Relaxed surfaces of Mg4ZnO5 (C2/m)

Miller indices refer to the conventional cell with roughly a = 10.0 Å, b = 3.0 Å, c = 7.4 Å, beta = 119.5°. A slab's termination, or an adsorbate's site, needn't be the most stable one. Unless it was free, the lattice is the bulk crystal's, which may come from another functional.

A (31-2) slab (20 Mg, 25 O and 5 Zn atoms), relaxed in r2SCAN:
50
Lattice="6.6649 0 0 -0.0043 6.6702 0 0 0 22.8097" pbc="T T F"
O 5.33 4.013 7.131
Mg 1.98 0.667 7.217
O 3.986 1.341 7.17
Zn 5.999 1.997 7.207
O 1.338 2.669 7.179
Mg 3.347 3.341 7.213
Mg 0.666 4.651 7.215
O 2.666 5.338 7.17
Mg 4.662 6.023 7.197
O -0.002 6.653 7.173
O 1.998 0.67 9.299
Mg 4 1.35 9.286
O 6.003 1.976 9.331
Mg 1.314 2.665 9.299
O 3.31 3.336 9.296
Zn 5.331 4.002 9.279
O 0.682 4.676 9.3
Mg 2.676 5.345 9.293
O 4.656 6.03 9.27
Mg 6.658 6.66 9.298
O 0.018 0.005 11.409
Mg 2.012 0.676 11.405
O 3.99 1.361 11.383
Mg 5.993 1.991 11.417
O 1.33 2.672 11.405
Mg 3.332 3.353 11.393
O 5.335 3.983 11.427
Mg 0.648 4.668 11.405
O 2.643 5.339 11.4
Zn 4.66 6.007 11.405
O 1.978 0.668 13.51
Zn 3.994 1.342 13.531
O 6.016 2.008 13.514
Mg 1.346 2.679 13.511
O 3.322 3.368 13.479
Mg 5.325 3.993 13.524
O 0.662 4.674 13.511
Mg 2.663 5.354 13.512
O 4.665 5.984 13.54
Mg 6.645 6.669 13.517
O 6.66 0.006 15.639
Mg 1.995 0.693 15.595
Mg 5.978 2.002 15.597
O 1.322 2.675 15.631
Zn 3.327 3.347 15.602
O 5.339 4.003 15.64
Mg 0.68 4.677 15.593
O 2.658 5.361 15.637
Mg 4.659 5.991 15.613
O 3.995 1.331 15.679

A (101) slab (20 Mg, 25 O and 5 Zn atoms), relaxed in r2SCAN:
50
Lattice="2.9843 0 0 0 14.9119 0 0 0 22.7857" pbc="T T F"
O 0 11.93 7.132
Zn 1.492 1.494 7.188
O 0 2.997 7.161
Mg 1.492 4.482 7.203
O 0 5.962 7.16
Mg 1.492 7.454 7.196
O 0 8.944 7.163
Mg 1.492 10.432 7.214
Mg 1.492 13.419 7.207
O 0 14.904 7.161
Mg 0 0.029 9.28
O 1.492 1.501 9.319
Mg 0 2.977 9.274
O 1.492 4.469 9.289
Mg 0 5.958 9.293
O 1.492 7.446 9.271
Mg 0 8.931 9.29
O 1.492 10.4 9.287
Zn 0 11.933 9.266
O 1.492 13.466 9.28
O 0 0.001 11.393
Mg 1.492 1.489 11.415
O 0 2.977 11.387
Mg 1.492 4.454 11.403
O 0 5.928 11.394
Zn 1.492 7.456 11.393
O 0 8.985 11.392
Mg 1.492 10.459 11.383
O 0 11.936 11.399
Mg 1.492 13.424 11.371
O 1.492 1.447 13.506
Zn 0 2.98 13.52
O 1.492 4.513 13.499
Mg 0 5.982 13.495
O 1.492 7.467 13.515
Mg 0 8.955 13.493
O 1.492 10.444 13.497
Mg 0 11.936 13.511
O 1.492 13.412 13.467
Mg 0 14.884 13.506
O 0 0.009 15.625
Mg 1.492 1.494 15.578
Mg 1.492 4.481 15.572
O 0 5.969 15.623
Mg 1.492 7.459 15.59
O 0 8.951 15.626
Mg 1.492 10.431 15.583
O 0 11.916 15.625
Zn 1.492 13.419 15.598
O 0 2.983 15.654
